Relaxed structures: CdGa2Se2Te2

In CdGa2Se2Te2, one Te atom in 10 was replaced by As, Sb or Bi. All runs used one cell of 35 atoms, in which the atoms and the lattice relaxed.

CdGa2Se2Te2 (C2), relaxed in HSE06:
{"group": "C2", "cell": {"a": 8.394, "b": 11.295, "c": 5.987, "beta": 133.09}, "sites": [["Cd", "2a", 0, 0.999, 0], ["Ga", "2a", 0, 0.4997, 0], ["Ga", "2b", 0, 0.2631, 0.5], ["Se", "4c", 0.2246, 0.369, 0.986], ["Te", "4c", 0.2202, 0.643, 0.4732]]}

As substituting for Te in CdGa2Se2Te2 (C2), 1 in 10, spin-polarized, relaxed in HSE06:
35
Lattice="8.4366 5.6547 4.3858 8.4311 -5.6564 4.3983 4.0051 5.667 -8.7294" pbc="T T T"
Se 6.015 4.175 -4.393
Se 10.499 4.187 -4.263
Cd 8.228 5.68 -4.343
Ga 12.435 5.661 -4.321
Te 8.185 1.625 -2.275
Te 12.334 7.289 -2.265
Ga 10.426 2.984 -2.151
Ga 14.564 8.66 -2.146
Te 4.276 1.632 -2.04
Te 12.666 1.61 -2.036
Te 8.436 7.289 -2.045
Te 16.798 7.301 -2.022
Se 6.089 -1.468 -0.064
Cd 8.34 -0.018 0.016
Ga 12.517 0.004 0.038
Se 6.395 4.186 0.048
Se 10.281 4.179 -0.025
Se 18.61 4.18 -0.034
Ga 8.341 5.662 0.017
Cd 12.525 5.657 0.039
Ga 16.687 5.67 0.036
Se 10.584 -1.481 0.089
Ga 4.163 0.053 0.054
Se 14.766 4.167 0.063
As 4.409 1.36 2.116
Te 12.389 1.641 2.087
Ga 10.475 -2.67 2.217
Ga 6.218 2.996 2.162
Ga 14.632 2.994 2.205
Te 8.468 1.606 2.325
Se 10.378 -1.483 4.348
Cd 12.599 0.03 4.392
Cd 8.419 5.64 4.371
Se 10.678 4.196 4.466
Te 16.673 1.629 6.48

As substituting for Te in CdGa2Se2Te2 (C2), 1 in 10, spin-polarized, relaxed in PBEsol:
35
Lattice="8.2323 5.6264 4.3042 8.2208 -5.6217 4.3201 3.9027 5.6404 -8.5591" pbc="T T T"
As 7.905 7.155 -6.458
Se 10.24 4.145 -4.257
Cd 8.045 5.685 -4.316
Se 5.904 4.114 -4.231
Te 7.95 1.655 -2.209
Te 11.959 7.278 -2.2
Ga 10.214 2.979 -2.123
Ga 14.206 8.619 -2.093
Te 4.257 1.633 -2
Te 12.492 1.629 -2.02
Te 8.277 7.273 -2.016
Se 5.94 -1.472 0.035
Se 10.33 -1.5 0.016
Cd 8.143 -0.018 0.023
Ga 12.237 0.016 0.044
Se 6.23 4.113 -0.012
Se 10.051 4.117 0.033
Se 14.393 4.11 0.024
Se 18.164 4.124 0.04
Ga 8.134 5.627 0.016
Cd 12.223 5.634 0.049
Ga 4.041 0.098 0.127
Ga 16.28 5.647 0.051
Te 11.988 1.661 2.07
Ga 5.966 2.946 2.125
Ga 10.24 -2.654 2.168
Ga 14.251 2.997 2.199
Te 8.289 1.645 2.261
Se 10.141 -1.513 4.328
Ga 8.241 0.011 4.316
Cd 12.299 0.023 4.313
Se 10.425 4.123 4.318
Cd 8.228 5.593 4.276
Te 16.211 1.651 6.374
Te 12.552 1.646 6.573

As substituting for Te in CdGa2Se2Te2 (C2), 1 in 10, spin-polarized, relaxed in r2SCAN:
35
Lattice="8.4263 5.6412 4.3746 8.4171 -5.6388 4.3888 4.0014 5.654 -8.7102" pbc="T T T"
Se 6.013 4.163 -4.374
Se 10.489 4.18 -4.262
Ga 12.425 5.648 -4.31
Cd 8.223 5.676 -4.349
Te 8.175 1.63 -2.269
Te 12.314 7.278 -2.259
Ga 10.421 2.979 -2.149
Ga 14.547 8.642 -2.141
Te 4.28 1.629 -2.034
Te 12.667 1.612 -2.037
Te 8.427 7.277 -2.042
Te 16.783 7.291 -2.019
Se 6.077 -1.461 -0.052
Cd 8.332 -0.022 0.012
Ga 12.505 0.007 0.038
Se 6.389 4.171 0.039
Se 10.268 4.165 -0.019
Se 18.583 4.168 -0.029
Ga 8.331 5.646 0.016
Cd 12.512 5.64 0.038
Ga 16.665 5.658 0.035
Se 10.575 -1.478 0.081
Ga 4.153 0.063 0.069
Se 14.751 4.151 0.053
As 4.358 1.388 2.111
Te 12.36 1.645 2.082
Ga 10.465 -2.663 2.211
Ga 6.187 2.986 2.155
Ga 14.607 2.992 2.202
Te 8.446 1.607 2.317
Se 10.368 -1.484 4.348
Cd 12.584 0.031 4.382
Se 10.668 4.181 4.448
Cd 8.409 5.619 4.355
Te 16.646 1.634 6.464

Sb substituting for Te in CdGa2Se2Te2 (C2), 1 in 10, spin-polarized, relaxed in HSE06:
35
Lattice="8.4609 5.713 4.4236 8.4096 -5.6404 4.429 4.0152 5.699 -8.7678" pbc="T T T"
Se 5.994 4.15 -4.415
Se 10.52 4.224 -4.251
Cd 8.213 5.648 -4.259
Ga 12.445 5.724 -4.337
Te 8.194 1.685 -2.27
Te 12.356 7.349 -2.276
Ga 14.581 8.733 -2.157
Te 4.276 1.62 -2.089
Ga 10.444 3.036 -2.131
Te 12.689 1.661 -2.013
Te 8.483 7.337 -2.027
Te 16.818 7.383 -2.013
Se 6.065 -1.454 -0.083
Ga 4.103 0.027 -0.006
Cd 8.297 0.027 0.022
Se 10.318 4.235 -0.007
Se 18.664 4.323 0.023
Cd 12.557 5.719 0.023
Se 10.561 -1.422 0.098
Ga 12.514 0.04 0.056
Se 6.453 4.261 0.085
Se 14.815 4.251 0.098
Ga 8.389 5.738 0.051
Ga 16.721 5.783 0.078
Te 12.417 1.687 2.105
Ga 10.476 -2.628 2.217
Sb 4.185 1.498 2.176
Ga 6.252 3.108 2.219
Ga 14.658 3.054 2.232
Te 8.453 1.631 2.343
Cd 8.424 -5.619 4.418
Se 10.393 -1.44 4.355
Cd 12.613 0.087 4.426
Se 10.664 4.197 4.466
Te 16.698 1.726 6.543

Sb substituting for Te in CdGa2Se2Te2 (C2), 1 in 10, spin-polarized, relaxed in PBEsol:
35
Lattice="8.2867 5.6662 4.3405 8.2346 -5.5949 4.3502 3.9306 5.6567 -8.6054" pbc="T T T"
Sb 7.797 7.264 -6.45
Se 5.906 4.082 -4.265
Se 10.298 4.17 -4.247
Cd 8.062 5.64 -4.229
Te 7.975 1.704 -2.209
Te 12.037 7.32 -2.22
Te 4.272 1.623 -2.051
Ga 10.244 3.024 -2.105
Ga 14.286 8.66 -2.114
Te 12.529 1.672 -2.001
Te 8.363 7.309 -2.001
Se 5.942 -1.461 0.006
Se 10.35 -1.442 0.026
Cd 8.135 0.018 0.025
Ga 4.002 0.055 0.045
Se 6.311 4.178 0.022
Ga 8.212 5.689 0.046
Cd 12.298 5.675 0.024
Ga 12.282 0.044 0.062
Se 10.121 4.164 0.05
Se 14.5 4.181 0.051
Se 18.287 4.249 0.091
Ga 16.379 5.74 0.08
Te 12.075 1.703 2.083
Ga 10.282 -2.615 2.169
Ga 14.34 3.033 2.216
Ga 6.053 3.054 2.18
Te 8.316 1.661 2.278
Se 10.194 -1.469 4.333
Ga 8.268 0.036 4.34
Cd 12.359 0.075 4.343
Se 10.446 4.113 4.318
Cd 8.311 5.667 4.314
Te 16.3 1.74 6.435
Te 12.612 1.691 6.617

Sb substituting for Te in CdGa2Se2Te2 (C2), 1 in 10, spin-polarized, relaxed in r2SCAN:
35
Lattice="8.4552 5.6955 4.4129 8.4031 -5.6222 4.4187 4.0137 5.6816 -8.7493" pbc="T T T"
Se 5.993 4.133 -4.398
Cd 8.212 5.635 -4.261
Ga 12.442 5.705 -4.328
Se 10.517 4.21 -4.25
Te 8.187 1.685 -2.263
Te 12.344 7.332 -2.272
Ga 14.573 8.705 -2.154
Te 4.283 1.618 -2.082
Ga 10.44 3.028 -2.127
Te 12.692 1.661 -2.013
Te 8.482 7.322 -2.025
Te 16.814 7.367 -2.011
Se 6.056 -1.452 -0.074
Cd 0.015 0.016 -0.014
Ga 4.098 0.031 0.004
Cd 8.293 0.018 0.019
Se 10.309 4.218 0.001
Se 18.65 4.306 0.029
Ga 8.383 5.72 0.049
Cd 12.548 5.698 0.023
Se 10.56 -1.422 0.088
Ga 12.509 0.04 0.055
Se 6.451 4.243 0.075
Se 14.808 4.235 0.089
Ga 16.712 5.765 0.076
Te 12.4 1.687 2.099
Ga 10.474 -2.621 2.211
Sb 4.153 1.514 2.172
Ga 14.644 3.046 2.227
Ga 6.234 3.096 2.212
Te 8.444 1.629 2.334
Se 10.388 -1.442 4.353
Cd 12.606 0.084 4.415
Se 10.659 4.178 4.446
Te 16.682 1.729 6.527

Bi substituting for Te in CdGa2Se2Te2 (C2), 1 in 10, spin-polarized, relaxed in HSE06:
35
Lattice="8.4747 5.7319 4.4377 8.411 -5.6371 4.4391 4.0187 5.7083 -8.7781" pbc="T T T"
Bi 8.078 7.271 -6.552
Se 5.988 4.141 -4.434
Se 10.539 4.231 -4.252
Cd 8.217 5.604 -4.191
Te 8.2 1.702 -2.268
Te 12.373 7.367 -2.28
Ga 14.598 8.752 -2.171
Te 4.281 1.616 -2.103
Ga 10.451 3.052 -2.124
Te 12.694 1.671 -2.008
Te 8.507 7.359 -2.018
Te 16.836 7.407 -2.01
Se 6.066 -1.45 -0.089
Cd 0.029 0.022 -0.015
Ga 4.097 0.029 -0.006
Cd 8.292 0.039 0.026
Se 10.337 4.255 -0.003
Se 18.695 4.367 0.041
Cd 12.574 5.742 0.021
Se 10.565 -1.404 0.103
Ga 12.521 0.051 0.064
Se 6.48 4.285 0.095
Se 14.842 4.283 0.114
Ga 8.411 5.764 0.066
Ga 16.75 5.818 0.092
Te 12.44 1.701 2.112
Ga 10.49 -2.619 2.219
Ga 6.253 3.13 2.232
Ga 14.678 3.076 2.244
Te 8.452 1.64 2.347
Se 10.409 -1.426 4.356
Ga 8.441 0.037 4.435
Cd 12.635 0.1 4.435
Se 10.674 4.199 4.46
Te 16.724 1.755 6.567

Bi substituting for Te in CdGa2Se2Te2 (C2), 1 in 10, spin-polarized, relaxed in PBEsol:
35
Lattice="8.316 5.6841 4.3551 8.25 -5.587 4.3589 3.9455 5.6623 -8.6205" pbc="T T T"
Bi 7.752 7.318 -6.419
Se 5.909 4.074 -4.29
Se 10.339 4.173 -4.246
Cd 8.086 5.597 -4.17
Te 7.986 1.721 -2.211
Te 12.079 7.338 -2.229
Te 4.28 1.619 -2.067
Ga 10.255 3.04 -2.096
Ga 14.331 8.676 -2.132
Te 12.526 1.678 -1.995
Te 8.408 7.332 -1.999
Se 5.955 -1.462 -0.009
Se 10.367 -1.428 0.032
Ga 4.006 0.048 0.037
Cd 8.142 0.027 0.023
Se 6.356 4.21 0.029
Cd 12.336 5.698 0.019
Ga 12.303 0.051 0.069
Se 10.157 4.188 0.055
Se 14.552 4.22 0.063
Se 18.356 4.296 0.103
Ga 8.254 5.722 0.057
Ga 16.44 5.776 0.09
Te 12.124 1.718 2.086
Ga 10.31 -2.605 2.173
Ga 14.39 3.05 2.219
Ga 6.096 3.09 2.191
Te 8.342 1.663 2.281
Se 10.231 -1.452 4.337
Ga 8.292 0.046 4.349
Se 10.473 4.117 4.313
Cd 8.353 5.689 4.326
Cd 12.403 0.092 4.352
Te 16.354 1.775 6.459
Te 12.647 1.711 6.63

Bi substituting for Te in CdGa2Se2Te2 (C2), 1 in 10, spin-polarized, relaxed in r2SCAN:
35
Lattice="8.4731 5.7144 4.4281 8.4091 -5.6187 4.4286 4.0194 5.6897 -8.7604" pbc="T T T"
Bi 8.056 7.264 -6.534
Se 5.989 4.125 -4.42
Se 10.541 4.216 -4.25
Cd 8.219 5.588 -4.189
Te 8.196 1.702 -2.262
Te 12.367 7.348 -2.276
Ga 14.597 8.722 -2.169
Te 4.289 1.615 -2.096
Ga 10.45 3.044 -2.12
Te 12.698 1.67 -2.008
Te 8.512 7.345 -2.015
Te 16.842 7.39 -2.008
Se 6.061 -1.45 -0.08
Cd 0.03 0.018 -0.018
Ga 4.094 0.031 0.004
Cd 8.291 0.029 0.023
Se 10.333 4.238 0.006
Se 18.692 4.35 0.047
Cd 12.571 5.722 0.023
Se 10.567 -1.405 0.092
Ga 12.521 0.049 0.062
Se 6.482 4.268 0.084
Se 14.841 4.269 0.107
Ga 8.41 5.746 0.063
Ga 16.75 5.801 0.091
Te 12.431 1.7 2.105
Ga 10.493 -2.612 2.212
Ga 6.244 3.119 2.226
Ga 14.674 3.066 2.239
Te 8.452 1.638 2.338
Se 10.408 -1.427 4.355
Ga 8.443 0.035 4.426
Cd 12.635 0.097 4.425
Se 10.674 4.18 4.441
Te 16.717 1.758 6.551
